Relaxed structures: Fm-3m Au(111) on P63/mmc Li3As(0001)

9 cells of Au(111) on 4 of Li3As(0001), with [01-1] along [11-20]; the film is strained by −0.4% and −0.4% in the plane and +0.5% along its normal. The learned potential PET-MAD placed the film on the substrate, for up to three pairs of terminations. DFT then relaxed up to 6 Å on each side of the interface, with the rest of the substrate held and the rest of the film rigid, and the same atoms of each slab alone.

The strained slab of Fm-3m Au(111) alone (Au45), relaxed in r2SCAN+rVV10:
45
Lattice="8.6899 0 0 -4.345 7.5257 0 0 0 23.04" pbc="T T F"
Au 0.694 0.403 6.751
Au 3.59 0.403 6.751
Au 6.487 0.403 6.751
Au -0.755 2.912 6.751
Au 2.141 2.911 6.751
Au 5.038 2.911 6.751
Au -2.203 5.42 6.751
Au 0.694 5.42 6.751
Au 3.59 5.42 6.751
Au 2.151 1.239 9.155
Au 5.047 1.239 9.155
Au 7.944 1.239 9.155
Au 0.702 3.747 9.155
Au 3.599 3.747 9.155
Au 6.496 3.747 9.155
Au -0.746 6.256 9.155
Au 2.151 6.256 9.155
Au 5.047 6.256 9.155
Au 0.74 2.059 11.525
Au 3.636 2.059 11.525
Au 6.533 2.059 11.525
Au -0.709 4.567 11.525
Au 2.188 4.567 11.525
Au 5.084 4.567 11.525
Au -2.157 7.076 11.525
Au 0.74 7.076 11.525
Au 3.636 7.076 11.525
Au 0.743 0.384 13.911
Au 3.64 0.384 13.911
Au 6.537 0.384 13.911
Au -0.705 2.893 13.911
Au 2.192 2.893 13.911
Au 5.088 2.893 13.911
Au -2.153 5.401 13.911
Au 0.743 5.401 13.911
Au 3.64 5.401 13.911
Au -0.706 1.222 16.354
Au 2.191 1.222 16.354
Au 5.088 1.222 16.354
Au -2.154 3.731 16.354
Au 0.743 3.731 16.354
Au 3.639 3.731 16.354
Au -3.602 6.239 16.354
Au -0.706 6.239 16.354
Au 2.191 6.239 16.354
